Relaxed point defects in La2Hf2O7 (Fd-3m)

Each is one defect in a periodic cell, named by the atoms that it adds and removes. Nearby atoms may have rearranged, and its site needn't be the most stable one. Unless it was free, the lattice is the bulk crystal's, which may come from another functional.

One interstitial He atom (HeHf4La4O14), relaxed in r2SCAN with the lattice free:
23
Lattice="5.4138 -0.0321 -5.4138 -5.3817 -5.3817 0 0 5.3817 -5.3817" pbc="T T T"
O 1.297 1.378 -9.41
O 4.073 3.984 -8.999
La 2.683 -0.008 -8.099
O 0.886 -1.398 -6.804
O -1.277 0.822 -6.836
O 4.073 1.789 -6.804
O 1.853 3.952 -6.836
O 1.396 1.279 -6.286
La 2.683 -2.693 -5.414
Hf 0.024 -0.043 -5.449
La 5.368 -0.008 -5.414
Hf 2.718 2.651 -5.449
He -2.821 0.115 -5.291
O -1.277 -1.43 -4.584
O -1.827 -4.102 -4.127
O -4.016 -1.85 -4.096
O 1.396 -0.88 -4.127
O -0.857 1.31 -4.096
Hf 2.718 -0.043 -2.755
Hf 0.02 2.655 -2.751
La -0.019 -2.688 -2.712
O -4.016 -4.072 -1.874
O -1.385 -1.321 -1.345
